Relaxed structures from a DFT study of one H2 molecule in organosilicate glass (SiCOH) with one methyl group to each Si (modelled as Si22C22O33H66)

They can include metastable forms, forms that only their symmetry keeps from distorting, and reference structures, such as a clean host or a free molecule. Many lattices were held, and may come from another functional. Learned potentials proposed many of the starting structures, and made any amorphous part.

A cell of the film (22 C, 66 H, 33 O and 22 Si atoms), relaxed in r2SCAN+rVV10:
143
Lattice="11.7805 -0.0868 0.4694 -0.0951 12.0112 -0.5051 0.4679 -0.5009 11.1745" pbc="T T T"
O 1.078 5.558 0.017
O 0.858 10.737 0.281
C 10.474 0.209 0.542
H 10.925 1.206 0.549
Si 2.547 5.67 0.722
H 7.9 9.309 0.714
Si 2.442 10.805 0.66
H 2.784 1.229 0.95
H 5.482 8.933 0.895
H 10.214 3.585 1.119
O 2.797 7.226 1.093
C 8.787 8.787 1.086
H 7.241 11.681 1.092
O 7.193 2.718 1.208
H 9.296 5.09 1.221
H 10.12 -0.006 1.556
H 8.445 7.902 1.632
C 3.107 0.469 1.667
H 4.201 0.471 1.654
H 5.658 7.359 1.676
C 9.595 4.199 1.783
C 5.264 8.374 1.811
H 9.291 9.453 1.789
O 2.723 9.748 1.862
H 2.532 3.553 2.011
H 0.781 1.545 2.098
Si 3.441 8.305 2.141
C 6.772 11.856 2.065
C 2.695 4.613 2.226
H 6.067 0.573 2.415
Si 8.12 3.29 2.428
H 6.326 10.922 2.417
H 10.237 4.536 2.605
H 3.718 4.707 2.611
H 5.819 8.838 2.634
H 2.777 0.761 2.667
C 0.145 2.062 2.818
H 0.408 3.123 2.817
H 10.889 1.89 2.956
H 2.008 4.911 3.023
H 6.754 5.272 2.962
H 11.267 9.049 3.083
O 8.616 1.978 3.282
O 9.238 11.523 3.437
C 7.063 4.368 3.502
Si 8.071 0.529 3.773
H 6.16 3.834 3.816
C 3.075 7.82 3.888
H 9.785 8.466 3.865
C 10.678 9.081 4.007
H 3.563 6.875 4.147
H 1.998 7.702 4.05
H 3.417 11.201 4.167
H 7.59 4.675 4.412
H 4.664 0.52 4.506
Si 0.262 1.363 4.507
Si 10.28 10.817 4.478
O 11.657 11.678 4.492
H 3.439 8.579 4.59
H 11.272 8.625 4.805
H 7.479 8.876 4.9
H 0.524 4.976 5.049
O 1.733 1.595 5.148
H 4.07 4.855 5.088
C 4.063 -0.042 5.227
O 7.344 0.712 5.221
H 1.381 9.873 5.365
H 6.622 10.351 5.37
H 4.653 11.473 5.417
C 7.134 9.465 5.759
O 10.91 1.998 5.884
C 1.024 4.999 6.025
H 5.444 5.569 5.953
H 1.683 5.873 6.037
O 9.599 10.884 5.967
Si 2.893 1.043 6.144
H 1.636 4.097 6.109
C 4.501 5.027 6.079
O 6.182 2.805 6.335
H 6.404 8.858 6.303
H 7.687 6.558 6.363
C 1.129 9.621 6.401
Si 7.177 1.56 6.58
H 3.813 5.664 6.64
H 1.392 8.573 6.567
O 3.602 2.373 6.747
Si 8.566 9.958 6.821
Si 4.809 3.436 6.948
H 11.824 9.625 6.982
O 8.589 2.1 7.111
Si 10.184 2.318 7.296
H 8.257 5.143 7.258
O 9.399 8.665 7.318
O 2.217 0.228 7.38
C 7.971 6.194 7.357
O 10.372 3.905 7.589
Si 1.978 10.769 7.562
O 6.501 0.603 7.707
O 10.812 6.497 7.661
Si 11.516 5.032 7.798
H 5.164 7.84 7.845
O 3.472 10.219 7.932
H 7.089 6.246 8.001
Si 9.38 7.194 8.009
O 8.08 10.8 8.133
H 10.705 0.249 8.503
O 4.986 3.699 8.54
H 1.464 7.722 8.495
C 10.842 1.319 8.683
H 11.911 1.499 8.836
H 2.836 6.646 8.837
C 5.361 8.244 8.843
O 1.135 10.972 8.933
Si 6.999 -0.168 9.05
H 7.731 3.791 8.953
H 6.446 8.338 8.967
Si 4.534 9.874 9.115
H 2.16 2.799 9.223
O 5.645 11.065 9.173
O 12.105 4.843 9.311
C 1.977 7.161 9.282
H 3.053 1.309 9.55
H 10.318 1.574 9.608
O 9.3 7.393 9.621
H 5.01 7.504 9.57
C 2.864 2.322 9.914
Si 4.418 3.306 10.015
C 8.012 3.736 10.007
Si 0.818 5.94 10.029
H 2.356 7.873 10.018
O 7.583 0.882 10.128
H 9.104 3.69 10.06
O 11.25 9.065 10.335
H 7.695 4.674 10.48
O 3.776 9.838 10.541
Si 12.055 10.432 10.702
Si 7.2 2.309 10.837
O 5.577 2.471 10.795
O 4.149 4.709 10.81
Si 10.311 7.829 10.829
H 2.359 2.256 10.884
H 10.079 -0.275 11.044
O 11.297 6.574 11.165

A cell of the film with one added H2 (22 C, 68 H, 33 O and 22 Si atoms), relaxed in r2SCAN+rVV10:
145
Lattice="11.9226 0.101 -0.072 0.0994 11.7058 -0.0318 -0.0716 -0.0326 11.9666" pbc="T T T"
O 4.617 4.733 -0.039
O 2.231 3.631 0.11
O 0.768 1.422 0.238
O 6.169 0.202 0.374
Si 4.586 0.583 0.439
O 4.437 2.186 0.471
Si 3.727 3.625 0.752
Si 10.08 10.581 0.83
O 7.034 4.594 1.051
H 2.956 8.732 1.121
O 8.467 10.621 1.088
O 10.573 0.343 1.206
H 4.515 7.894 1.177
H 3.017 6.983 1.394
Si 11.782 1.379 1.508
H 8.405 2.037 1.545
H 8.032 7.483 1.477
H 0.288 5.55 1.597
C 3.514 7.932 1.622
H 11.947 9.231 1.648
Si 7.288 11.608 1.601
H 10.443 8.306 1.73
O 11.12 2.828 1.809
O 4.073 11.657 1.772
C 10.878 9.298 1.883
C 7.847 1.481 2.304
O 9.341 4.682 2.292
Si 7.802 5.19 2.347
C 7.72 7.027 2.42
H 7.032 2.127 2.649
C 3.706 3.977 2.557
H 6.695 7.352 2.625
C 0.128 5.302 2.652
O 6.379 10.846 2.739
Si 10.772 4.093 2.759
H 3.34 4.985 2.774
H 1.382 11.403 2.799
H 4.728 3.917 2.95
H 10.777 9.545 2.946
C 0.869 0.696 3.006
H 8.523 1.31 3.15
H 3.082 3.263 3.103
H 1.085 4.974 3.068
H 11.747 6.316 3.101
Si 4.816 11.152 3.146
H 1.713 1.37 3.183
H 8.354 7.424 3.222
Si 3.613 8.274 3.434
O 7.072 4.51 3.644
O 4.076 9.828 3.674
H 0.264 0.672 3.918
H 1.196 8.561 3.882
H 5.06 1.684 4.143
O 4.771 7.321 4.095
O 10.704 3.547 4.298
H 1.776 6.974 4.427
C 2.031 8.037 4.362
C 4.622 0.74 4.482
H 3.58 0.933 4.763
Si 7.19 4.782 5.246
H 11.491 7.574 5.153
H 5.157 0.425 5.384
H 2.2 3.296 5.418
H 9.743 7.329 5.402
H 2.12 8.417 5.387
H 1.527 3.592 5.544
O 6.733 6.309 5.546
Si 5.368 7.182 5.605
H 6.342 9.42 5.609
O 8.752 4.694 5.662
Si 10.127 3.845 5.79
H 5.135 3.587 5.888
C 10.693 7.556 5.899
H 6.558 2.536 6.028
H 9.25 1.569 6.101
H 0.158 11.37 6.058
C 6.189 3.555 6.181
H 1.914 11.231 6.185
H 10.62 8.554 6.341
C 5.758 8.834 6.328
O 4.253 6.348 6.457
O 11.169 4.805 6.598
H 4.847 9.397 6.561
C 9.838 2.273 6.701
C 1.013 11.561 6.714
H 0.99 0.937 6.899
H 10.767 1.775 6.987
Si 11.001 6.307 7.218
H 6.357 8.729 7.238
H 6.251 3.78 7.251
H 3.731 1.204 7.545
H 9.277 2.48 7.62
H 2.243 4.389 7.945
Si 3.931 6.164 8.041
O 0.981 9.047 7.974
H 3.869 3.697 8.069
O 0.445 6.488 8.132
H 4.82 11.57 8.117
H 8.309 11.283 8.183
O 9.746 6.3 8.262
Si 0.847 10.631 8.295
C 4.211 0.79 8.437
C 3.226 4.512 8.411
O 2.912 7.345 8.488
H 4.977 1.501 8.766
O 5.328 6.389 8.843
Si 1.351 7.678 8.771
O 11.33 11.018 8.929
O 9.954 8.781 9.084
O 7.629 7.58 9.222
O 2.039 11.017 9.331
C 8.519 11.276 9.258
Si 9.226 7.35 9.387
H 5.234 9.509 9.42
H 6.048 3.709 9.485
H 3.104 4.404 9.495
H 8.525 0.61 9.62
Si 10.042 10.314 9.634
H 11.181 2.905 9.716
Si 2.984 0.479 9.777
H 0.213 4.295 9.778
H 7.651 10.851 9.774
Si 6.176 7.294 9.892
H 7.728 3.878 10.023
O 2.163 1.848 10.084
C 11.772 3.582 10.343
C 5.344 8.875 10.306
C 6.707 3.661 10.357
C 1.138 7.861 10.592
H 4.343 8.703 10.71
H 6.686 2.639 10.752
H 0.139 8.193 10.883
H 1.853 8.613 10.947
H 11.106 4.007 11.101
C 9.645 6.716 11.066
H 1.361 6.92 11.108
H 5.917 9.439 11.051
O 3.839 11.668 11.093
Si 1.229 2.567 11.208
O 6.407 6.401 11.235
H 10.72 6.537 11.158
O 10.283 10.216 11.238
H 9.129 5.774 11.277
Si 6.146 4.851 11.649
H 9.352 7.434 11.837

A cell of the film with one added H2 (22 C, 68 H, 33 O and 22 Si atoms), relaxed in r2SCAN+rVV10:
145
Lattice="11.9226 0.101 -0.072 0.0994 11.7058 -0.0318 -0.0716 -0.0326 11.9666" pbc="T T T"
O 4.593 4.739 -0.031
O 2.211 3.631 0.109
O 0.772 1.409 0.245
O 6.15 0.205 0.4
Si 4.568 0.589 0.473
O 4.419 2.193 0.487
Si 3.703 3.631 0.76
Si 10.058 10.584 0.823
O 7.003 4.597 1.066
H 2.993 8.787 1.132
O 8.45 10.622 1.109
O 10.548 0.352 1.178
H 4.582 8.009 1.193
H 3.118 7.036 1.368
Si 11.765 1.372 1.503
H 8.392 2.049 1.532
H 0.216 5.576 1.533
H 8.045 7.471 1.467
C 3.573 7.998 1.624
H 11.943 9.239 1.609
Si 7.279 11.62 1.62
H 10.441 8.316 1.728
O 11.118 2.83 1.796
O 4.067 11.683 1.82
C 10.88 9.309 1.868
C 7.846 1.498 2.302
O 9.314 4.654 2.295
Si 7.786 5.19 2.355
C 7.735 7.029 2.417
C 3.672 3.997 2.563
C 0.091 5.33 2.593
H 6.718 7.371 2.629
H 7.035 2.143 2.655
Si 10.764 4.098 2.74
H 3.312 5.01 2.764
O 6.379 10.87 2.774
H 1.357 11.388 2.791
H 10.8 9.562 2.931
C 0.819 0.668 3.014
H 4.691 3.938 2.963
H 1.065 5.023 2.983
H 11.706 6.341 3.046
H 8.535 1.334 3.14
H 3.041 3.293 3.117
H 1.643 1.351 3.243
H 8.384 7.42 3.209
Si 4.819 11.182 3.19
Si 3.638 8.304 3.445
O 7.048 4.529 3.657
O 4.08 9.858 3.725
H 0.182 0.602 3.902
H 1.214 8.565 3.861
O 4.797 7.35 4.103
H 5.09 1.71 4.182
O 10.738 3.565 4.284
C 2.044 8.036 4.342
H 1.792 6.971 4.383
C 4.643 0.772 4.525
H 8.546 10.545 4.536
H 3.607 0.978 4.814
H 9.098 10.53 5.037
H 11.505 7.55 5.151
Si 7.205 4.802 5.256
H 5.183 0.451 5.423
H 9.754 7.352 5.419
H 2.116 8.396 5.376
O 8.777 4.716 5.629
O 6.751 6.329 5.564
Si 5.386 7.204 5.616
H 6.331 9.454 5.627
Si 10.144 3.853 5.771
H 5.171 3.594 5.933
C 10.715 7.552 5.906
H 9.237 1.583 6.047
H 6.605 2.558 6.068
H 0.172 11.347 6.068
C 6.228 3.575 6.216
H 1.928 11.229 6.209
H 10.674 8.552 6.35
C 5.766 8.854 6.349
O 4.262 6.369 6.455
O 11.178 4.796 6.606
H 4.851 9.402 6.598
C 9.826 2.273 6.661
C 1.019 11.549 6.732
H 0.981 0.926 6.918
H 10.748 1.762 6.949
Si 11.003 6.297 7.224
H 6.379 8.75 7.25
H 6.299 3.811 7.283
H 3.759 1.168 7.583
H 9.26 2.475 7.577
H 2.265 4.362 7.815
H 3.889 3.685 8.038
Si 3.927 6.151 8.031
O 0.984 9.034 7.99
H 8.331 11.295 8.134
O 0.433 6.478 8.161
H 4.844 11.541 8.178
C 3.216 4.489 8.344
O 9.732 6.292 8.25
Si 0.849 10.617 8.312
C 4.229 0.761 8.485
O 2.905 7.321 8.501
H 4.987 1.478 8.818
Si 1.349 7.664 8.791
O 5.316 6.357 8.852
O 11.328 11.003 8.938
O 9.937 8.773 9.073
O 7.615 7.563 9.218
C 8.514 11.276 9.214
H 3.024 4.368 9.416
Si 9.213 7.34 9.378
H 5.203 9.482 9.395
O 2.037 11.003 9.353
H 6.021 3.689 9.507
H 8.514 0.607 9.589
Si 10.024 10.306 9.621
H 11.173 2.867 9.712
H 7.633 10.848 9.704
Si 2.982 0.462 9.808
H 0.197 4.262 9.762
Si 6.162 7.279 9.89
H 7.703 3.871 10.035
O 2.163 1.838 10.093
C 11.759 3.554 10.334
C 5.326 8.862 10.289
C 6.684 3.652 10.376
C 1.141 7.857 10.611
H 4.33 8.69 10.706
H 6.67 2.633 10.781
H 0.141 8.192 10.899
H 1.856 8.609 10.963
H 5.903 9.44 11.02
H 11.088 3.983 11.086
H 10.717 6.519 11.135
C 9.643 6.707 11.055
H 1.361 6.918 11.132
O 3.812 11.657 11.141
Si 1.22 2.555 11.21
O 6.395 6.398 11.24
O 10.235 10.21 11.229
H 9.121 5.77 11.273
Si 6.124 4.851 11.66
H 9.364 7.429 11.827

A cell of the film with one added H2 (22 C, 68 H, 33 O and 22 Si atoms), relaxed in r2SCAN+rVV10:
145
Lattice="11.9226 0.101 -0.072 0.0994 11.7058 -0.0318 -0.0716 -0.0326 11.9666" pbc="T T T"
O 4.58 4.751 -0.02
O 2.198 3.641 0.129
O 0.758 1.418 0.257
O 6.138 0.216 0.41
Si 4.557 0.602 0.484
O 4.409 2.205 0.5
Si 3.693 3.643 0.775
Si 10.047 10.592 0.833
O 6.994 4.61 1.071
H 2.999 8.799 1.132
O 8.439 10.631 1.12
O 10.542 0.356 1.198
H 4.581 8.006 1.202
H 3.107 7.048 1.373
Si 11.755 1.382 1.516
H 0.199 5.59 1.529
H 8.036 7.487 1.483
H 8.386 2.055 1.555
C 3.57 8.007 1.628
H 11.929 9.241 1.611
Si 7.266 11.628 1.63
H 10.426 8.318 1.725
O 11.103 2.839 1.805
O 4.056 11.696 1.831
C 10.866 9.309 1.87
C 7.832 1.504 2.32
O 9.304 4.668 2.303
Si 7.775 5.2 2.362
C 7.722 7.039 2.429
C 3.669 4.009 2.578
C 0.083 5.34 2.59
H 6.703 7.379 2.637
H 7.018 2.152 2.664
Si 10.755 4.111 2.746
H 3.314 5.024 2.781
O 6.365 10.872 2.78
H 1.345 11.406 2.818
H 10.786 9.556 2.935
C 0.814 0.691 3.029
H 4.689 3.945 2.974
H 1.06 5.029 2.969
H 11.706 6.35 3.049
H 3.037 3.308 3.133
H 8.511 1.337 3.164
H 1.644 1.373 3.241
H 8.366 7.428 3.226
Si 4.807 11.19 3.2
Si 3.628 8.313 3.449
O 7.037 4.538 3.663
O 4.062 9.869 3.733
H 0.184 0.643 3.923
H 1.203 8.571 3.861
O 4.789 7.364 4.111
H 5.09 1.714 4.194
O 10.734 3.585 4.292
C 2.032 8.039 4.34
H 1.78 6.974 4.375
C 4.641 0.777 4.537
H 8.592 10.565 4.476
H 3.607 0.988 4.832
H 9.137 10.617 4.983
H 11.509 7.565 5.168
Si 7.194 4.811 5.262
H 5.184 0.452 5.431
H 9.757 7.351 5.411
H 2.103 8.393 5.376
O 8.765 4.726 5.635
O 6.739 6.337 5.571
Si 5.377 7.217 5.623
H 6.353 9.454 5.641
Si 10.134 3.865 5.778
H 5.16 3.603 5.94
C 10.709 7.56 5.911
H 9.223 1.598 6.041
H 6.594 2.568 6.079
H 0.162 11.358 6.079
C 6.217 3.585 6.223
H 1.918 11.235 6.219
H 10.652 8.56 6.352
C 5.767 8.865 6.356
O 4.25 6.387 6.462
O 11.163 4.807 6.619
H 4.854 9.426 6.586
C 9.817 2.281 6.659
C 1.01 11.558 6.742
H 0.975 0.935 6.926
H 10.738 1.764 6.939
Si 10.989 6.309 7.234
H 6.289 3.824 7.289
H 6.362 8.757 7.267
H 3.746 1.181 7.594
H 9.254 2.477 7.579
H 2.251 4.377 7.817
H 3.874 3.696 8.035
Si 3.913 6.163 8.037
O 0.97 9.046 8.005
H 8.312 11.294 8.141
O 0.416 6.489 8.175
H 4.829 11.553 8.189
C 3.202 4.501 8.346
O 9.713 6.307 8.255
Si 0.835 10.63 8.323
C 4.215 0.774 8.496
O 2.89 7.331 8.51
H 4.975 1.489 8.83
Si 1.334 7.675 8.803
O 5.302 6.369 8.86
O 11.313 11.017 8.946
O 9.924 8.785 9.083
O 7.598 7.581 9.228
C 8.496 11.284 9.22
H 3.012 4.375 9.417
Si 9.196 7.353 9.385
H 5.183 9.492 9.398
O 2.022 11.017 9.366
H 6.004 3.704 9.513
H 8.493 0.616 9.589
Si 10.01 10.319 9.629
H 11.162 2.885 9.729
H 7.617 10.855 9.714
Si 2.968 0.475 9.82
H 0.188 4.278 9.78
Si 6.145 7.293 9.898
H 7.687 3.891 10.036
O 2.153 1.852 10.107
C 5.303 8.874 10.293
C 11.749 3.569 10.352
C 6.67 3.668 10.38
C 1.127 7.867 10.624
H 4.305 8.698 10.704
H 6.661 2.649 10.784
H 0.128 8.204 10.912
H 1.844 8.617 10.976
H 5.873 9.454 11.027
H 11.08 3.998 11.105
H 10.699 6.529 11.141
C 9.625 6.715 11.06
H 1.345 6.926 11.144
Si 1.21 2.567 11.226
O 6.378 6.413 11.249
O 10.222 10.226 11.237
O 3.8 11.669 11.152
H 9.104 5.776 11.274
Si 6.11 4.864 11.668
H 9.345 7.435 11.834

A cell of the film with one added H2 (22 C, 68 H, 33 O and 22 Si atoms), relaxed in r2SCAN+rVV10:
145
Lattice="11.9226 0.101 -0.072 0.0994 11.7058 -0.0318 -0.0716 -0.0326 11.9666" pbc="T T T"
O 4.612 4.732 -0.032
O 2.227 3.63 0.113
O 0.766 1.421 0.233
O 6.166 0.204 0.366
Si 4.583 0.582 0.439
O 4.433 2.185 0.477
Si 3.722 3.623 0.758
Si 10.087 10.589 0.827
O 7.031 4.589 1.046
H 2.954 8.702 1.115
O 8.472 10.626 1.067
O 10.575 0.349 1.218
H 4.498 7.837 1.174
H 2.984 6.956 1.405
Si 11.788 1.384 1.509
H 8.407 2.036 1.544
H 0.194 5.596 1.514
H 8.037 7.473 1.483
C 3.499 7.898 1.622
H 11.944 9.224 1.644
Si 7.29 11.606 1.589
H 10.433 8.314 1.734
O 11.13 2.836 1.808
O 4.077 11.65 1.773
C 10.877 9.302 1.882
C 7.847 1.478 2.299
O 9.328 4.663 2.303
Si 7.793 5.18 2.348
C 7.717 7.017 2.423
H 7.031 2.121 2.645
C 3.698 3.972 2.562
C 0.103 5.341 2.576
H 6.693 7.345 2.622
Si 10.78 4.11 2.745
O 6.388 10.834 2.724
H 3.34 4.983 2.78
H 1.391 11.414 2.806
H 1.089 5.03 2.932
H 10.781 9.555 2.944
C 0.878 0.708 3.007
H 4.718 3.905 2.958
H 11.737 6.349 3.045
H 8.52 1.302 3.146
H 3.068 3.263 3.109
Si 4.826 11.134 3.139
H 1.721 1.383 3.181
H 8.347 7.41 3.23
Si 3.607 8.255 3.431
O 7.051 4.502 3.64
O 4.091 9.805 3.657
H 0.272 0.689 3.918
H 1.199 8.589 3.886
O 4.755 7.293 4.099
H 5.088 1.654 4.156
O 10.757 3.592 4.295
H 1.746 6.988 4.422
C 2.023 8.046 4.361
C 4.642 0.711 4.488
H 3.604 0.913 4.773
H 11.49 7.554 5.148
Si 7.19 4.772 5.241
H 2.33 4.511 5.337
H 5.178 0.383 5.385
H 1.613 4.332 5.441
H 9.741 7.319 5.397
H 2.121 8.419 5.388
O 6.729 6.297 5.547
O 8.759 4.693 5.63
Si 5.36 7.164 5.606
H 6.326 9.405 5.605
Si 10.139 3.854 5.777
H 5.149 3.565 5.902
C 10.691 7.549 5.893
H 9.277 1.563 6.034
H 6.579 2.524 6.039
H 0.156 11.382 6.049
C 6.205 3.542 6.189
H 1.912 11.234 6.171
H 10.622 8.553 6.322
C 5.741 8.82 6.324
O 4.251 6.326 6.464
O 11.153 4.804 6.627
H 4.827 9.38 6.55
C 9.84 2.266 6.658
C 1.013 11.57 6.703
H 0.997 0.945 6.887
H 10.766 1.774 6.965
Si 10.989 6.314 7.227
H 6.335 8.721 7.238
H 6.272 3.772 7.258
H 3.75 1.212 7.55
H 9.252 2.456 7.563
H 2.233 4.39 7.999
Si 3.924 6.166 8.05
O 0.974 9.057 7.966
H 3.862 3.7 8.096
O 0.429 6.5 8.146
H 4.836 11.58 8.132
H 8.309 11.325 8.203
O 9.727 6.322 8.263
Si 0.846 10.642 8.285
C 4.222 0.799 8.448
C 3.224 4.517 8.445
O 2.903 7.353 8.476
H 4.983 1.512 8.784
Si 1.345 7.691 8.769
O 5.319 6.405 8.85
O 11.331 11.035 8.919
O 9.942 8.805 9.082
O 7.617 7.601 9.234
O 2.043 11.024 9.317
C 8.525 11.308 9.276
Si 9.215 7.374 9.39
H 5.218 9.52 9.441
H 6.036 3.723 9.48
H 3.123 4.417 9.531
H 8.537 0.638 9.647
Si 10.046 10.335 9.634
H 11.177 2.915 9.715
Si 2.984 0.485 9.776
H 0.208 4.306 9.788
H 7.659 10.881 9.794
Si 6.165 7.307 9.903
H 7.717 3.894 10.012
O 2.159 1.853 10.08
C 11.768 3.588 10.347
C 6.698 3.671 10.349
C 5.332 8.884 10.325
C 1.144 7.884 10.59
H 6.681 2.647 10.738
H 4.333 8.711 10.734
H 0.145 8.215 10.885
H 1.858 8.639 10.938
H 11.103 4.006 11.109
C 9.643 6.741 11.068
H 1.371 6.946 11.11
H 5.907 9.448 11.069
O 3.829 11.67 11.096
Si 1.227 2.569 11.207
O 6.398 6.406 11.241
H 10.718 6.557 11.152
O 10.306 10.232 11.235
H 9.125 5.801 11.281
Si 6.139 4.853 11.649
H 9.358 7.46 11.839

A cell of the film with one added H2 (22 C, 68 H, 33 O and 22 Si atoms), relaxed in r2SCAN+rVV10:
145
Lattice="11.9226 0.101 -0.072 0.0994 11.7058 -0.0318 -0.0716 -0.0326 11.9666" pbc="T T T"
O 2.196 3.677 0.078
O 0.773 1.449 0.256
O 6.135 0.254 0.404
Si 4.552 0.63 0.479
O 4.395 2.233 0.48
Si 3.683 3.675 0.741
Si 10.05 10.636 0.832
O 6.974 4.632 1.079
H 3.045 8.82 1.114
O 8.439 10.674 1.097
O 10.541 0.404 1.185
H 4.683 8.155 1.221
H 3.289 7.076 1.329
Si 11.764 1.417 1.512
H 0.077 5.681 1.456
H 8.057 7.496 1.485
H 8.391 2.089 1.555
C 3.663 8.065 1.616
H 11.921 9.284 1.644
Si 7.266 11.663 1.622
O 11.124 2.876 1.806
H 10.409 8.376 1.765
O 4.056 11.729 1.831
C 10.857 9.366 1.895
C 7.834 1.536 2.316
O 9.284 4.662 2.31
Si 7.762 5.216 2.367
C 7.733 7.055 2.431
C 3.642 4.039 2.543
C 0.044 5.412 2.518
H 6.718 7.409 2.636
H 7.023 2.183 2.665
Si 10.759 4.155 2.731
H 3.274 5.048 2.749
H 1.051 5.114 2.82
O 6.368 10.906 2.771
H 1.345 11.424 2.803
H 4.659 3.982 2.948
C 0.814 0.707 3.023
H 11.688 6.407 3.013
H 10.774 9.63 2.955
H 3.012 3.33 3.089
H 8.512 1.362 3.159
H 8.379 7.435 3.23
Si 4.814 11.226 3.199
H 1.642 1.386 3.25
Si 3.656 8.349 3.441
O 7.017 4.564 3.67
O 4.077 9.906 3.746
H 1.221 8.61 3.807
H 0.178 0.649 3.913
O 4.798 7.392 4.125
H 5.093 1.757 4.179
O 10.781 3.658 4.287
H 1.784 6.998 4.292
C 2.039 8.062 4.288
C 4.643 0.823 4.527
H 3.606 1.036 4.811
H 11.568 7.56 5.186
H 2.307 4.643 5.297
Si 7.195 4.835 5.267
H 2.095 8.391 5.333
H 5.177 0.506 5.429
H 1.595 4.437 5.385
H 9.81 7.335 5.377
O 8.773 4.748 5.617
O 6.745 6.361 5.585
Si 5.381 7.238 5.638
H 6.344 9.478 5.657
Si 10.144 3.892 5.766
C 10.744 7.56 5.904
H 9.241 1.612 5.965
H 5.17 3.623 5.958
H 6.606 2.591 6.087
H 0.17 11.362 6.069
C 6.229 3.607 6.236
H 1.926 11.237 6.204
H 10.666 8.565 6.33
C 5.764 8.886 6.374
O 4.255 6.398 6.473
C 9.823 2.285 6.605
H 4.849 9.441 6.607
O 11.155 4.813 6.651
C 1.02 11.561 6.729
H 0.988 0.938 6.914
H 10.745 1.769 6.884
Si 10.994 6.324 7.247
H 6.306 3.845 7.302
H 6.363 8.78 7.284
H 9.249 2.456 7.522
H 3.774 1.204 7.594
H 2.258 4.393 7.939
O 0.971 9.051 8.004
H 3.891 3.714 8.052
Si 3.929 6.184 8.054
O 0.415 6.498 8.2
H 8.337 11.334 8.155
H 4.873 11.593 8.202
O 9.707 6.343 8.253
Si 0.852 10.638 8.314
C 3.24 4.52 8.403
C 4.238 0.804 8.502
O 2.894 7.344 8.519
H 4.981 1.533 8.845
Si 1.339 7.688 8.815
O 5.322 6.414 8.861
O 11.339 11.043 8.951
O 9.943 8.816 9.087
O 7.611 7.63 9.248
C 8.525 11.322 9.233
O 2.052 11.02 9.342
Si 9.209 7.389 9.392
H 5.185 9.524 9.411
H 6.046 3.746 9.5
H 3.121 4.401 9.486
H 8.529 0.654 9.602
Si 10.035 10.349 9.635
H 11.15 2.867 9.709
H 0.162 4.27 9.745
H 7.645 10.898 9.73
Si 2.979 0.489 9.81
Si 6.158 7.332 9.91
O 2.144 1.857 10.085
H 7.719 3.912 10.063
C 11.733 3.563 10.323
C 5.311 8.909 10.308
C 6.691 3.699 10.382
C 1.14 7.891 10.635
H 4.316 8.732 10.725
H 6.661 2.678 10.779
H 0.14 8.224 10.926
H 1.854 8.648 10.98
H 5.883 9.494 11.036
H 11.064 3.991 11.077
H 10.722 6.518 11.109
C 9.653 6.741 11.059
Si 1.207 2.584 11.2
H 1.366 6.954 11.158
O 10.248 10.251 11.243
O 3.796 11.687 11.152
H 9.107 5.82 11.288
O 6.39 6.442 11.255
Si 6.114 4.892 11.663
H 9.419 7.47 11.839
O 4.508 4.745 11.917
